Relaxed point defects in ScInY2N4 (P2/c)

Each is one defect in a periodic cell, named by the atoms that it adds and removes. Nearby atoms may have rearranged, and its site needn't be the most stable one. Unless it was free, the lattice is the bulk crystal's, which may come from another functional.

One interstitial Y atom (In8N32Sc8Y17, charge +3), loosely relaxed in r2SCAN:
65
Lattice="-3.7893 6.7386 -5.5023 -3.7893 -6.7386 -5.5023 -11.5131 0 -0.0284" pbc="T T T"
Y -11.003 -0.908 -9.624
Y -16.696 -0.849 -9.642
Sc -13.743 0.762 -9.63
Sc -8.242 0.396 -9.431
N -15.757 -2.486 -8.295
N -12.951 -0.806 -8.261
N -9.949 0.718 -8.251
N -12.92 2.489 -8.284
N -7.114 2.498 -8.291
N -9.982 -2.519 -8.221
N -7.197 -0.857 -8.193
N -15.658 0.745 -8.247
In -9.051 -4.235 -6.873
Y -6.182 -2.551 -6.856
Y -11.919 -2.546 -6.897
Sc -14.797 -0.829 -6.885
Y -11.936 0.831 -6.904
Y -6.178 0.82 -6.871
In -9.065 2.484 -6.884
Y -11.951 4.214 -6.892
Y -6.18 4.217 -6.882
Sc -9.087 -0.929 -6.829
In -14.767 2.496 -6.816
N -13.796 -2.416 -5.584
N -8.119 4.234 -5.588
N -13.886 4.255 -5.555
N -13.887 -6.006 -5.531
N -8.188 -5.976 -5.458
N -5.431 -4.26 -5.504
N -10.905 -4.239 -5.49
N -8.117 -2.493 -5.522
N -10.908 -0.796 -5.545
N -5.189 -0.75 -5.503
N -13.929 0.779 -5.506
N -8.179 0.78 -5.517
N -10.975 2.495 -5.484
N -5.211 2.487 -5.484
N -5.195 5.901 -5.483
N -10.923 5.98 -5.537
Y -14.923 -4.155 -5
Sc -10.017 0.76 -4.279
In -9.997 4.31 -4.298
Y -13.013 2.522 -4.237
Y -7.143 2.519 -4.151
Y -7.181 -4.221 -4.101
In -9.961 -2.462 -4.127
Y -12.922 -0.836 -4.147
Y -7.249 -0.793 -4.125
Sc -4.295 0.938 -4.107
In -4.297 4.154 -4.124
Y -12.452 -4.21 -3.937
In -4.548 -1.982 -3.852
N -11.911 0.771 -2.858
N -8.999 2.497 -2.899
N -6.133 0.788 -2.781
N -3.354 2.496 -2.79
N -11.907 -2.453 -2.692
N -6.259 -2.471 -2.669
N -9.168 -0.771 -2.743
N -3.379 -0.707 -2.675
In -10.933 2.509 -2.161
Sc -11.003 -0.822 -1.396
Y -2.375 0.839 -1.36
Y -8.151 0.856 -1.383
Sc -5.297 -0.729 -1.309

One interstitial Y atom (In8N32Sc8Y17, charge +2, atomic moments summing to 0.8 μB), loosely relaxed in r2SCAN:
65
Lattice="-3.7893 6.7386 -5.5023 -3.7893 -6.7386 -5.5023 -11.5131 0 -0.0284" pbc="T T T"
Y -16.676 -0.861 -9.629
Y -10.973 -0.889 -9.631
Sc -13.763 0.776 -9.623
Sc -8.172 0.437 -9.451
N -15.752 -2.487 -8.311
N -12.939 -0.807 -8.274
N -12.921 2.485 -8.275
N -7.067 2.472 -8.301
N -9.98 -2.516 -8.225
N -7.195 -0.859 -8.183
N -15.649 0.743 -8.236
N -9.938 0.726 -8.248
In -9.064 -4.234 -6.865
Y -6.186 -2.559 -6.856
Y -11.935 -2.545 -6.895
Sc -14.776 -0.835 -6.872
Y -11.933 0.823 -6.894
Y -6.174 0.812 -6.851
In -9.049 2.472 -6.892
Y -11.954 4.217 -6.89
Y -6.182 4.208 -6.881
Sc -9.082 -0.921 -6.844
In -14.769 2.493 -6.829
N -13.781 -2.356 -5.564
N -10.902 -0.807 -5.555
N -13.888 4.247 -5.558
N -8.112 4.246 -5.598
N -8.2 -5.969 -5.452
N -5.484 -4.253 -5.49
N -10.937 -4.242 -5.488
N -8.135 -2.496 -5.518
N -5.182 -0.765 -5.492
N -13.936 0.791 -5.497
N -8.163 0.77 -5.525
N -10.971 2.495 -5.496
N -5.195 2.488 -5.479
N -5.178 5.909 -5.492
N -10.925 5.989 -5.537
N -13.932 -6.051 -5.429
Y -14.966 -4.079 -5.095
Sc -10.014 0.755 -4.286
In -9.986 4.311 -4.31
Y -13.002 2.526 -4.237
Y -7.128 2.521 -4.155
Y -7.188 -4.219 -4.1
In -9.989 -2.477 -4.123
Y -12.914 -0.841 -4.147
Y -7.245 -0.803 -4.124
Sc -4.298 0.93 -4.102
In -4.29 4.169 -4.122
Y -12.53 -4.238 -3.928
In -4.544 -1.992 -3.816
N -8.981 2.479 -2.962
N -11.905 0.745 -2.893
N -6.145 0.793 -2.772
N -3.355 2.495 -2.795
N -11.91 -2.471 -2.69
N -6.267 -2.467 -2.656
N -9.164 -0.768 -2.742
N -3.38 -0.696 -2.658
In -10.911 2.48 -2.211
Sc -11.002 -0.82 -1.377
Y -2.368 0.847 -1.355
Y -8.188 0.86 -1.366
Sc -5.305 -0.711 -1.307

One interstitial Sc atom (In8N32Sc9Y16, charge +3), loosely relaxed in r2SCAN:
65
Lattice="-3.7893 6.7386 -5.5023 -3.7893 -6.7386 -5.5023 -11.5131 0 -0.0284" pbc="T T T"
Y -16.701 -0.841 -9.654
Y -11.004 -0.911 -9.633
Sc -13.744 0.765 -9.647
Sc -8.24 0.411 -9.459
N -15.751 -2.483 -8.304
N -12.954 -0.807 -8.252
N -9.947 0.721 -8.264
N -12.891 2.49 -8.302
N -7.121 2.505 -8.337
N -10.002 -2.516 -8.208
N -7.191 -0.853 -8.202
N -15.655 0.738 -8.242
In -14.756 -4.231 -7.506
In -9.048 -4.235 -6.879
Y -11.94 -2.551 -6.887
Y -6.163 -2.551 -6.856
Sc -14.802 -0.812 -6.901
Y -11.935 0.831 -6.897
Y -6.188 0.837 -6.876
In -9.066 2.486 -6.888
Y -11.942 4.217 -6.898
Y -6.189 4.205 -6.886
Sc -9.087 -0.918 -6.825
In -14.756 2.5 -6.817
N -8.128 4.235 -5.591
N -13.885 4.262 -5.556
N -8.177 -5.971 -5.463
N -13.936 -5.921 -5.516
N -5.289 -4.257 -5.474
N -10.902 -4.238 -5.491
N -13.881 -2.536 -5.542
N -8.101 -2.497 -5.529
N -10.917 -0.81 -5.543
N -5.188 -0.74 -5.518
N -13.929 0.77 -5.501
N -8.182 0.782 -5.514
N -10.971 2.496 -5.497
N -5.206 2.493 -5.483
N -5.198 5.897 -5.498
N -10.924 5.984 -5.541
Sc -3.392 -4.198 -4.885
In -10.017 4.287 -4.266
Y -12.925 -0.849 -4.155
Sc -10.031 0.787 -4.248
Y -12.973 2.529 -4.223
Y -7.154 2.527 -4.152
Y -7.15 -4.224 -4.116
In -9.954 -2.466 -4.132
Y -7.223 -0.8 -4.13
Sc -4.306 0.918 -4.11
In -4.299 4.156 -4.119
Y -12.458 -4.209 -3.945
In -4.5 -2.044 -3.918
N -11.916 0.771 -2.86
N -9.048 2.499 -2.89
N -6.147 0.795 -2.778
N -3.345 2.493 -2.788
N -6.236 -2.467 -2.691
N -11.906 -2.447 -2.689
N -9.166 -0.764 -2.744
N -3.387 -0.713 -2.689
Sc -11.002 -0.829 -1.411
Y -2.371 0.847 -1.355
Y -8.157 0.861 -1.379
Sc -5.295 -0.747 -1.337

One interstitial In atom (In9N32Sc8Y16, charge +3), loosely relaxed in r2SCAN:
65
Lattice="-3.7893 6.7386 -5.5023 -3.7893 -6.7386 -5.5023 -11.5131 0 -0.0284" pbc="T T T"
Y -10.985 -0.898 -9.628
Y -16.688 -0.849 -9.637
Sc -13.752 0.765 -9.629
Sc -8.205 0.44 -9.449
N -15.751 -2.485 -8.288
N -12.943 -0.808 -8.256
N -9.941 0.725 -8.253
N -12.913 2.488 -8.278
N -7.104 2.501 -8.344
N -9.981 -2.517 -8.222
N -7.188 -0.848 -8.194
N -15.654 0.737 -8.238
In -9.051 -4.238 -6.877
Y -11.904 -2.551 -6.892
Y -6.182 -2.549 -6.855
Sc -14.792 -0.825 -6.886
Y -11.932 0.827 -6.894
Y -6.171 0.824 -6.866
In -9.063 2.483 -6.896
Y -11.945 4.217 -6.889
Y -6.176 4.207 -6.877
Sc -9.074 -0.913 -6.834
In -14.762 2.496 -6.827
N -13.803 -2.446 -5.56
N -8.112 4.234 -5.59
N -13.882 4.267 -5.55
N -8.186 -5.974 -5.458
N -13.919 -5.948 -5.487
N -5.427 -4.265 -5.483
N -10.91 -4.242 -5.487
N -8.116 -2.498 -5.528
N -10.907 -0.801 -5.543
N -5.18 -0.763 -5.507
N -13.925 0.774 -5.502
N -8.173 0.779 -5.516
N -10.969 2.493 -5.479
N -5.206 2.485 -5.486
N -5.18 5.902 -5.497
N -10.927 5.98 -5.536
In -14.966 -4.111 -5.051
Sc -10.011 0.766 -4.271
In -9.993 4.301 -4.286
Y -12.995 2.524 -4.229
Y -7.14 2.521 -4.155
Y -7.193 -4.226 -4.099
In -9.971 -2.474 -4.125
Y -12.909 -0.843 -4.144
Y -7.23 -0.807 -4.126
Sc -4.295 0.921 -4.101
In -4.294 4.168 -4.119
Y -12.496 -4.227 -3.944
In -4.52 -2.034 -3.858
N -11.916 0.76 -2.85
N -8.999 2.495 -2.886
N -6.137 0.786 -2.78
N -3.348 2.49 -2.793
N -11.909 -2.456 -2.691
N -6.254 -2.478 -2.67
N -9.159 -0.77 -2.739
N -3.375 -0.719 -2.676
In -10.932 2.495 -2.113
Sc -11.008 -0.836 -1.398
Y -2.375 0.832 -1.357
Y -8.146 0.857 -1.378
Sc -5.292 -0.738 -1.315

One interstitial In atom (In9N32Sc8Y16, charge +1), loosely relaxed in r2SCAN:
65
Lattice="-3.7893 6.7386 -5.5023 -3.7893 -6.7386 -5.5023 -11.5131 0 -0.0284" pbc="T T T"
Y -10.942 -0.853 -9.605
Y -16.706 -0.845 -9.619
Sc -13.818 0.82 -9.632
Sc -8.142 0.676 -9.412
N -15.825 -2.454 -8.409
N -9.99 -2.518 -8.199
N -7.206 -0.852 -8.159
N -12.967 -0.832 -8.247
N -9.962 0.727 -8.2
N -15.656 0.759 -8.218
N -12.934 2.485 -8.244
N -7.14 2.507 -8.247
In -9.056 -4.233 -6.856
Y -11.967 -2.557 -6.878
Sc -9.052 -0.919 -6.855
Sc -14.812 -0.802 -6.864
Y -11.931 0.805 -6.872
In -14.806 2.498 -6.868
In -9.049 2.483 -6.866
Y -11.942 4.23 -6.878
Y -6.145 -2.56 -6.838
Y -6.176 0.81 -6.838
Y -6.169 4.232 -6.844
In -14.916 -4.205 -5.688
N -10.911 -0.849 -5.554
N -13.911 4.278 -5.577
N -8.086 4.28 -5.575
N -10.928 6.022 -5.555
N -10.987 -4.244 -5.456
N -8.124 -2.521 -5.507
N -5.149 -0.823 -5.471
N -8.138 0.733 -5.517
N -13.957 0.76 -5.516
N -10.96 2.504 -5.485
N -5.169 2.485 -5.473
N -5.165 5.955 -5.477
N -8.189 -5.95 -5.443
N -13.908 -6.01 -5.274
N -13.818 -2.432 -5.29
N -5.41 -4.284 -5.227
In -9.947 4.411 -4.372
Sc -9.948 0.692 -4.3
Y -13.087 2.534 -4.283
Y -7.235 -4.22 -4.074
In -10.022 -2.503 -4.114
Y -12.894 -0.824 -4.119
Y -7.163 -0.847 -4.111
Sc -4.287 0.83 -4.082
Y -7.074 2.519 -4.143
In -4.287 4.23 -4.1
Y -12.738 -4.209 -3.951
In -4.361 -2.308 -3.852
N -8.908 2.444 -3.018
N -11.912 0.755 -2.936
N -6.127 0.792 -2.764
N -3.338 2.491 -2.762
N -11.909 -2.461 -2.661
N -9.154 -0.777 -2.733
N -3.396 -0.709 -2.652
N -6.23 -2.462 -2.645
In -10.896 2.552 -2.534
Sc -11.021 -0.845 -1.371
Sc -5.262 -0.726 -1.355
Y -8.194 0.87 -1.37
Y -2.333 0.869 -1.337

One interstitial In atom (In9N32Sc8Y16, charge +2, atomic moments summing to 0.9 μB), relaxed in r2SCAN:
65
Lattice="-3.7893 6.7386 -5.5023 -3.7893 -6.7386 -5.5023 -11.5131 0 -0.0284" pbc="T T T"
Y -16.684 -0.857 -9.622
Y -10.969 -0.882 -9.62
Sc -13.774 0.772 -9.624
Sc -8.175 0.514 -9.44
N -7.127 2.533 -8.418
N -15.778 -2.458 -8.324
N -12.944 -0.809 -8.258
N -12.931 2.487 -8.255
N -9.976 -2.518 -8.222
N -7.196 -0.846 -8.173
N -9.951 0.723 -8.229
N -15.657 0.753 -8.231
In -9.056 -4.235 -6.869
Y -11.917 -2.551 -6.884
Sc -14.786 -0.842 -6.862
Y -11.934 0.822 -6.884
Y -6.164 0.815 -6.86
In -9.065 2.478 -6.894
Y -11.95 4.221 -6.882
Y -6.171 4.218 -6.87
Y -6.166 -2.561 -6.836
Sc -9.064 -0.91 -6.84
In -14.778 2.491 -6.836
N -8.099 4.244 -5.597
N -13.893 4.26 -5.557
N -8.196 -5.97 -5.454
N -10.938 -4.242 -5.483
N -8.126 -2.505 -5.516
N -13.769 -2.367 -5.493
N -10.899 -0.807 -5.546
N -5.173 -0.786 -5.488
N -13.941 0.777 -5.498
N -8.148 0.771 -5.529
N -10.966 2.497 -5.479
N -5.2 2.483 -5.492
N -5.18 5.918 -5.493
N -10.926 5.992 -5.543
N -13.918 -6.043 -5.391
N -5.477 -4.278 -5.386
In -14.94 -4.14 -5.299
Sc -9.995 0.747 -4.277
In -9.972 4.328 -4.318
Y -13.024 2.525 -4.241
Y -7.117 2.519 -4.16
Y -7.227 -4.223 -4.078
In -9.994 -2.475 -4.118
Y -12.901 -0.83 -4.12
Y -7.205 -0.821 -4.116
Sc -4.286 0.88 -4.09
In -4.288 4.186 -4.11
Y -12.565 -4.219 -3.942
In -4.461 -2.154 -3.844
N -11.907 0.751 -2.887
N -8.955 2.49 -2.94
N -6.138 0.789 -2.771
N -3.348 2.491 -2.782
N -11.911 -2.462 -2.678
N -6.256 -2.472 -2.655
N -9.155 -0.772 -2.734
N -3.385 -0.713 -2.665
In -10.917 2.52 -2.264
Sc -11.01 -0.826 -1.366
Y -8.172 0.864 -1.371
Sc -5.288 -0.729 -1.331
Y -2.362 0.849 -1.341

N in place of one Y atom (In8N33Sc8Y15, charge +2), loosely relaxed in r2SCAN:
64
Lattice="-3.7893 6.7386 -5.5023 -3.7893 -6.7386 -5.5023 -11.5131 0 -0.0284" pbc="T T T"
Sc -13.889 0.95 -9.671
Y -10.993 -0.866 -9.638
Y -16.673 -0.771 -9.627
Sc -8.163 0.746 -9.593
N -6.749 2.47 -8.755
N -9.886 0.825 -8.276
N -12.888 2.502 -8.294
N -15.723 -2.466 -8.23
N -9.984 -2.488 -8.241
N -12.904 -0.865 -8.18
N -7.183 -0.765 -8.248
N -15.593 0.686 -8.207
In -14.874 -4.224 -7.077
Sc -14.822 -0.717 -6.993
In -14.846 2.511 -7.005
Y -6.132 4.192 -6.958
In -8.995 -4.237 -6.92
Y -6.175 -2.521 -6.885
Sc -9.023 -0.84 -6.876
Y -11.956 0.806 -6.876
Y -6.123 0.85 -6.937
Y -11.947 4.254 -6.883
Y -11.847 -2.602 -6.845
In -9.22 2.507 -6.742
N -10.771 -4.246 -5.554
N -8.097 4.217 -5.611
N -8.118 -5.981 -5.496
N -5.188 -4.235 -5.476
N -8.071 -2.454 -5.548
N -10.93 -0.823 -5.522
N -5.134 -0.779 -5.54
N -13.897 0.723 -5.477
N -8.16 0.821 -5.532
N -11 2.504 -5.456
N -5.208 2.497 -5.53
N -13.843 4.32 -5.527
N -10.928 5.998 -5.526
N -5.115 5.966 -5.526
N -13.826 -5.44 -5.181
N -13.819 -3.083 -5.198
N -13.941 -4.255 -4.53
In -10.073 -2.569 -4.169
Y -12.963 2.524 -4.205
Y -7.131 2.532 -4.162
In -4.271 4.241 -4.15
Y -7.172 -4.207 -4.145
In -4.425 -2.41 -4.115
Y -12.887 -0.928 -4.133
Y -7.196 -0.815 -4.133
Sc -10.048 0.812 -4.1
Sc -4.264 0.809 -4.149
In -10.042 4.284 -4.107
N -3.391 -0.822 -2.765
N -11.89 0.761 -2.791
N -6.138 0.783 -2.795
N -9.117 2.503 -2.796
N -3.34 2.494 -2.809
N -6.181 -2.515 -2.702
N -11.86 -2.394 -2.652
N -9.133 -0.72 -2.699
Sc -11.032 -0.948 -1.495
Sc -5.25 -0.796 -1.373
Y -2.376 0.833 -1.373
Y -8.08 0.925 -1.356

N in place of one Y atom (In8N33Sc8Y15, charge -2, atomic moments summing to 1.5 μB), loosely relaxed in r2SCAN:
64
Lattice="-3.7893 6.7386 -5.5023 -3.7893 -6.7386 -5.5023 -11.5131 0 -0.0284" pbc="T T T"
Sc -8.024 0.752 -9.762
Y -16.679 -0.749 -9.653
Y -10.955 -0.849 -9.632
Sc -13.877 0.892 -9.627
N -6.21 2.421 -8.556
N -7.47 2.581 -8.407
N -15.75 -2.499 -8.255
N -9.949 -2.494 -8.253
N -7.164 -0.752 -8.262
N -9.946 0.781 -8.259
N -12.863 2.484 -8.311
N -12.885 -0.831 -8.247
N -15.522 0.654 -8.225
In -14.836 2.494 -7.015
In -9.009 -4.235 -6.904
Y -6.174 -2.537 -6.915
Sc -14.762 -0.846 -6.93
Sc -9.039 -0.814 -6.906
Y -11.946 0.811 -6.89
Y -6.093 0.804 -6.884
Y -11.956 4.227 -6.889
Y -6.082 4.213 -6.91
In -14.757 -4.233 -6.808
Y -11.937 -2.581 -6.807
In -9.164 2.511 -6.777
N -13.999 -6.053 -5.591
N -10.795 -4.249 -5.562
N -8.062 -2.479 -5.553
N -13.943 -2.434 -5.636
N -8.101 4.217 -5.561
N -8.096 -5.978 -5.526
N -5.213 -4.249 -5.51
N -10.907 -0.808 -5.537
N -5.185 -0.768 -5.542
N -13.904 0.777 -5.476
N -8.145 0.805 -5.517
N -10.981 2.491 -5.468
N -5.209 2.485 -5.504
N -13.844 4.238 -5.537
N -5.174 5.934 -5.539
N -10.907 5.958 -5.534
In -10.085 -2.58 -4.159
In -4.313 -2.39 -4.25
Y -12.898 -0.964 -4.157
Sc -4.252 0.826 -4.154
Y -12.898 2.518 -4.161
In -4.248 4.227 -4.16
Y -7.125 -4.227 -4.134
Y -7.186 -0.832 -4.121
Sc -10.047 0.802 -4.092
Y -7.135 2.518 -4.129
In -10.045 4.252 -4.091
N -3.372 -0.825 -2.767
N -11.879 0.776 -2.833
N -6.114 0.775 -2.792
N -9.072 2.49 -2.787
N -3.329 2.487 -2.812
N -6.223 -2.489 -2.721
N -9.12 -0.761 -2.748
N -11.822 -2.395 -2.648
Sc -10.982 -0.823 -1.432
Sc -5.249 -0.823 -1.385
Y -2.367 0.823 -1.409
Y -8.156 0.885 -1.304

N in place of one Y atom (In8N33Sc8Y15, charge -4), loosely relaxed in r2SCAN:
64
Lattice="-3.7893 6.7386 -5.5023 -3.7893 -6.7386 -5.5023 -11.5131 0 -0.0284" pbc="T T T"
Y -16.722 -0.875 -9.679
Y -10.955 -0.86 -9.678
Sc -8.063 0.816 -9.71
Sc -13.862 0.804 -9.626
N -15.709 0.755 -8.361
N -15.773 -2.488 -8.259
N -9.965 -2.51 -8.276
N -12.953 -0.802 -8.259
N -7.173 -0.815 -8.268
N -9.937 0.766 -8.323
N -12.862 2.441 -8.349
N -7.144 2.51 -8.307
Y -6.161 4.267 -7.007
In -9.069 -4.259 -6.921
Y -6.168 -2.564 -6.924
Sc -9.043 -0.842 -6.944
Y -11.966 0.775 -6.866
Y -6.18 0.854 -6.906
In -14.821 2.458 -6.918
In -9.073 2.487 -6.909
Y -11.979 4.166 -6.905
In -14.778 -4.091 -6.751
Y -11.94 -2.485 -6.84
Sc -14.799 -0.81 -6.839
N -10.766 -0.835 -5.704
N -13.922 -2.503 -5.59
N -8.099 -2.533 -5.579
N -14.057 0.853 -5.648
N -13.867 4.197 -5.55
N -8.166 4.23 -5.56
N -10.975 5.921 -5.553
N -5.18 5.951 -5.558
N -8.194 -5.977 -5.519
N -13.925 -5.925 -5.454
N -10.984 -4.248 -5.506
N -5.226 -4.249 -5.459
N -5.192 -0.801 -5.54
N -8.143 0.775 -5.538
N -11.002 2.431 -5.515
N -5.286 2.505 -5.495
Y -7.17 -4.244 -4.175
In -10.132 -2.492 -4.159
Y -7.19 -0.863 -4.159
Sc -10.185 0.681 -4.157
Y -12.936 2.371 -4.178
Y -7.198 2.511 -4.165
In -4.281 4.188 -4.201
Y -12.905 -4.148 -4.15
In -4.249 -2.451 -4.119
Sc -4.252 0.726 -4.149
In -10.076 4.176 -4.101
N -12.261 0.026 -3.113
N -9.184 -0.815 -2.791
N -6.232 0.786 -2.785
N -3.36 2.436 -2.826
N -9.054 2.55 -2.785
N -6.265 -2.53 -2.745
N -3.647 -0.811 -2.673
N -11.628 1.233 -2.653
N -11.866 -2.706 -2.649
Sc -11.086 -0.828 -1.562
Y -2.336 0.767 -1.526
Sc -5.311 -0.825 -1.371
Y -8.215 0.854 -1.412

N in place of one Y atom (In8N33Sc8Y15, charge -6), relaxed in r2SCAN:
64
Lattice="-3.7893 6.7386 -5.5023 -3.7893 -6.7386 -5.5023 -11.5131 0 -0.0284" pbc="T T T"
Y -16.734 -0.844 -9.701
Y -10.925 -0.843 -9.667
Sc -8.051 0.818 -9.731
Sc -13.837 0.83 -9.602
N -12.798 2.382 -8.352
N -15.777 -2.452 -8.272
N -15.68 0.728 -8.347
N -9.919 0.794 -8.295
N -7.132 2.541 -8.327
N -9.954 -2.48 -8.248
N -12.944 -0.789 -8.248
N -7.154 -0.789 -8.24
Y -6.16 4.33 -7.063
In -9.072 -4.251 -6.927
Y -6.161 -2.537 -6.932
Sc -14.797 -0.817 -6.871
Sc -9.022 -0.808 -6.939
Y -6.163 0.886 -6.921
In -9.062 2.543 -6.937
Y -12.032 4.187 -6.927
In -14.779 -4.154 -6.847
Y -11.927 -2.473 -6.85
Y -11.934 0.79 -6.844
In -14.77 2.395 -6.838
N -13.922 -2.541 -5.653
N -10.745 -0.786 -5.653
N -8.087 -2.518 -5.577
N -5.188 -0.786 -5.585
N -13.977 0.811 -5.584
N -8.102 0.823 -5.551
N -8.178 4.275 -5.557
N -11.017 5.935 -5.56
N -8.214 -5.976 -5.509
N -10.969 -4.235 -5.526
N -5.211 -4.235 -5.479
N -10.964 2.482 -5.535
N -5.226 2.507 -5.494
N -13.831 4.184 -5.491
N -13.904 -5.883 -5.448
N -5.18 5.965 -5.378
Y -7.144 -4.235 -4.17
Y -12.886 -4.108 -4.157
In -10.079 -2.488 -4.182
In -4.219 -2.457 -4.19
Sc -10.061 0.818 -4.184
Y -12.888 2.406 -4.152
Y -7.149 2.549 -4.184
In -4.258 4.211 -4.204
Y -7.145 -0.845 -4.143
Sc -4.273 0.744 -4.139
In -10.068 4.215 -4.122
N -6.318 -2.55 -2.755
N -9.141 -0.795 -2.841
N -3.945 -0.788 -2.76
N -6.29 0.863 -2.795
N -11.568 1.184 -2.793
N -3.365 2.463 -2.825
N -8.977 2.604 -2.816
N -11.666 -2.885 -2.652
N -12.981 -0.794 -2.625
Sc -11.226 -0.834 -1.719
Y -2.376 0.751 -1.526
Y -8.219 0.868 -1.422
Sc -5.355 -0.825 -1.333

N in place of one Y atom (In8N33Sc8Y15, charge +1, atomic moments summing to 0.7 μB), loosely relaxed in r2SCAN:
64
Lattice="-3.7893 6.7386 -5.5023 -3.7893 -6.7386 -5.5023 -11.5131 0 -0.0284" pbc="T T T"
Sc -13.889 0.942 -9.67
Y -10.978 -0.864 -9.638
Y -16.687 -0.756 -9.637
Sc -8.143 0.816 -9.624
N -6.76 2.482 -8.726
N -9.902 0.825 -8.272
N -12.898 2.501 -8.288
N -15.725 -2.475 -8.227
N -9.982 -2.489 -8.244
N -12.904 -0.867 -8.182
N -7.185 -0.761 -8.246
N -15.587 0.676 -8.204
In -14.865 -4.234 -7.02
Sc -14.829 -0.734 -6.985
Y -6.127 0.864 -6.95
In -14.847 2.511 -7
Y -6.143 4.174 -6.977
In -8.996 -4.234 -6.926
Y -6.176 -2.518 -6.887
Sc -9.02 -0.829 -6.891
Y -11.96 0.802 -6.873
Y -11.952 4.256 -6.879
Y -11.862 -2.599 -6.834
In -9.217 2.508 -6.757
N -10.763 -4.248 -5.557
N -8.1 4.215 -5.612
N -8.127 -5.986 -5.493
N -5.236 -4.25 -5.473
N -8.078 -2.453 -5.546
N -10.929 -0.822 -5.52
N -5.138 -0.783 -5.537
N -13.899 0.723 -5.475
N -8.158 0.82 -5.536
N -11.001 2.504 -5.46
N -5.2 2.5 -5.53
N -13.843 4.319 -5.524
N -10.926 5.993 -5.523
N -5.122 5.967 -5.527
N -13.844 -5.475 -5.225
N -13.812 -3.058 -5.222
N -13.834 -4.257 -4.502
In -10.078 -2.565 -4.167
Y -12.955 2.526 -4.19
Y -7.127 2.53 -4.164
In -4.271 4.257 -4.154
Y -7.182 -4.205 -4.145
In -4.391 -2.459 -4.124
Y -12.895 -0.945 -4.142
Y -7.186 -0.817 -4.133
Sc -10.046 0.818 -4.092
Sc -4.263 0.793 -4.15
In -10.043 4.274 -4.1
N -3.393 -0.812 -2.759
N -11.893 0.765 -2.798
N -6.133 0.783 -2.798
N -9.099 2.5 -2.81
N -3.341 2.498 -2.81
N -6.194 -2.509 -2.704
N -9.133 -0.719 -2.701
N -11.851 -2.384 -2.644
Sc -11.045 -0.927 -1.481
Sc -5.25 -0.796 -1.379
Y -2.383 0.829 -1.378
Y -8.1 0.922 -1.344

N in place of one Y atom (In8N33Sc8Y15, charge -1, atomic moments summing to 0.7 μB), loosely relaxed in r2SCAN:
64
Lattice="-3.7893 6.7386 -5.5023 -3.7893 -6.7386 -5.5023 -11.5131 0 -0.0284" pbc="T T T"
Sc -8.063 0.694 -9.785
Y -16.677 -0.763 -9.655
Y -10.991 -0.858 -9.619
Sc -13.887 0.9 -9.616
N -17.501 2.461 -8.819
N -7.151 2.588 -8.471
N -15.764 -2.507 -8.261
N -9.956 -2.49 -8.25
N -7.16 -0.744 -8.261
N -9.913 0.803 -8.274
N -12.862 2.487 -8.301
N -12.885 -0.828 -8.24
N -15.547 0.65 -8.219
In -14.825 2.483 -6.984
In -9.03 -4.236 -6.893
Y -6.173 -2.528 -6.912
Sc -14.77 -0.852 -6.934
Sc -9.042 -0.812 -6.903
Y -11.96 0.808 -6.869
Y -6.077 0.827 -6.894
Y -11.952 4.234 -6.886
In -14.769 -4.231 -6.812
Y -11.944 -2.594 -6.794
In -9.172 2.5 -6.766
Y -6.054 4.267 -6.825
N -13.963 -2.426 -5.651
N -14.025 -6.072 -5.59
N -8.067 -2.477 -5.555
N -8.104 4.214 -5.574
N -8.109 -5.975 -5.515
N -10.81 -4.253 -5.541
N -5.204 -4.256 -5.484
N -10.916 -0.817 -5.532
N -5.206 -0.752 -5.538
N -13.917 0.775 -5.477
N -8.157 0.807 -5.513
N -10.995 2.49 -5.466
N -5.22 2.487 -5.495
N -13.853 4.232 -5.548
N -5.191 5.944 -5.522
N -10.908 5.96 -5.534
In -4.329 -2.371 -4.261
In -10.085 -2.58 -4.154
Y -12.922 -0.968 -4.161
Y -12.908 2.512 -4.156
Y -7.132 -4.219 -4.137
Y -7.194 -0.828 -4.135
Sc -10.073 0.796 -4.091
Sc -4.266 0.828 -4.147
Y -7.159 2.521 -4.122
In -4.246 4.213 -4.136
In -10.057 4.253 -4.088
N -11.899 0.763 -2.826
N -6.13 0.772 -2.795
N -9.091 2.485 -2.786
N -3.345 2.49 -2.799
N -6.176 -2.51 -2.723
N -9.132 -0.774 -2.748
N -3.373 -0.835 -2.747
N -11.883 -2.431 -2.629
Sc -10.973 -0.822 -1.444
Sc -5.257 -0.816 -1.385
Y -2.393 0.844 -1.408
Y -8.157 0.895 -1.295
